Relaxed structures: InGeI3

In InGeI3, one In atom in 6 was replaced by Mn, Tl or Pb. All runs used one cell of 30 atoms, in which the atoms and the lattice relaxed.

InGeI3 (Cmcm), relaxed in PBEsol:
{"group": "Cmcm", "cell": {"a": 4.318, "b": 14.428, "c": 11.125}, "sites": [["Ge", "4a", 0, 0, 0], ["I", "4c", 0, 0.0686, 0.75], ["I", "8f", 0, 0.3634, 0.5533], ["In", "4c", 0, 0.2535, 0.25]]}

Tl substituting for In in InGeI3 (Cmcm), 1 in 6, relaxed in r2SCAN:
{"group": "Amm2", "cell": {"a": 11.385, "b": 13.177, "c": 14.865}, "sites": [["Ge", "4c", 0.2491, 0, 0.3337], ["Ge", "8f", 0.2507, 0.1654, 0.8335], ["I", "2a", 0, 0, 0.2688], ["I", "2b", 0.5, 0, 0.3984], ["I", "4c", 0.1983, 0, 0.9662], ["I", "4c", 0.302, 0, 0.6988], ["I", "4d", 0, 0.1665, 0.7672], ["I", "4e", 0.5, 0.167, 0.8978], ["I", "8f", 0.1985, 0.1674, 0.4677], ["I", "8f", 0.3003, 0.1657, 0.1988], ["In", "2a", 0, 0, 0.5933], ["In", "4d", 0, 0.1675, 0.0946], ["In", "4e", 0.5, 0.167, 0.5711], ["Tl", "2b", 0.5, 0, 0.0804]]}

Tl substituting for In in InGeI3 (Cmcm), 1 in 6, relaxed in PBEsol:
{"group": "Amm2", "cell": {"a": 11.136, "b": 12.953, "c": 14.444}, "sites": [["Ge", "4c", 0.2497, 0, 0.3336], ["Ge", "8f", 0.2501, 0.1661, 0.8335], ["I", "2a", 0, 0, 0.2654], ["I", "2b", 0.5, 0, 0.4017], ["I", "4c", 0.1962, 0, 0.9695], ["I", "4c", 0.3035, 0, 0.6966], ["I", "4d", 0, 0.1664, 0.7646], ["I", "4e", 0.5, 0.168, 0.9006], ["I", "8f", 0.1969, 0.1668, 0.4698], ["I", "8f", 0.3014, 0.1669, 0.1967], ["In", "2a", 0, 0, 0.5871], ["In", "4d", 0, 0.1668, 0.0876], ["In", "4e", 0.5, 0.1667, 0.5795], ["Tl", "2b", 0.5, 0, 0.0816]]}

Pb substituting for In in InGeI3 (Cmcm), 1 in 6, spin-polarized, relaxed in r2SCAN:
{"group": "Amm2", "cell": {"a": 11.47, "b": 13.228, "c": 14.592}, "sites": [["Ge", "4c", 0.2505, 0, 0.3337], ["Ge", "8f", 0.2493, 0.1641, 0.8343], ["I", "2a", 0, 0, 0.265], ["I", "2b", 0.5, 0, 0.3963], ["I", "4c", 0.1968, 0, 0.9643], ["I", "4c", 0.3018, 0, 0.6991], ["I", "4d", 0, 0.1688, 0.7688], ["I", "4e", 0.5, 0.1585, 0.9105], ["I", "8f", 0.1986, 0.1649, 0.4665], ["I", "8f", 0.3105, 0.1621, 0.1916], ["In", "2a", 0, 0, 0.59], ["In", "4d", 0, 0.1692, 0.0931], ["In", "4e", 0.5, 0.1626, 0.5771], ["Pb", "2b", 0.5, 0, 0.0858]]}

Pb substituting for In in InGeI3 (Cmcm), 1 in 6, spin-polarized, relaxed in PBEsol:
{"group": "Amm2", "cell": {"a": 11.174, "b": 13.043, "c": 14.231}, "sites": [["Ge", "4c", 0.2492, 0, 0.3328], ["Ge", "8f", 0.2489, 0.167, 0.8346], ["I", "2a", 0, 0, 0.2604], ["I", "2b", 0.5, 0, 0.3997], ["I", "4c", 0.1993, 0, 0.9695], ["I", "4c", 0.3028, 0, 0.698], ["I", "4d", 0, 0.17, 0.7655], ["I", "4e", 0.5, 0.1611, 0.9104], ["I", "8f", 0.1972, 0.1645, 0.4692], ["I", "8f", 0.3106, 0.1643, 0.1929], ["In", "2a", 0, 0, 0.5873], ["In", "4d", 0, 0.1687, 0.0827], ["In", "4e", 0.5, 0.1614, 0.5825], ["Pb", "2b", 0.5, 0, 0.0827]]}
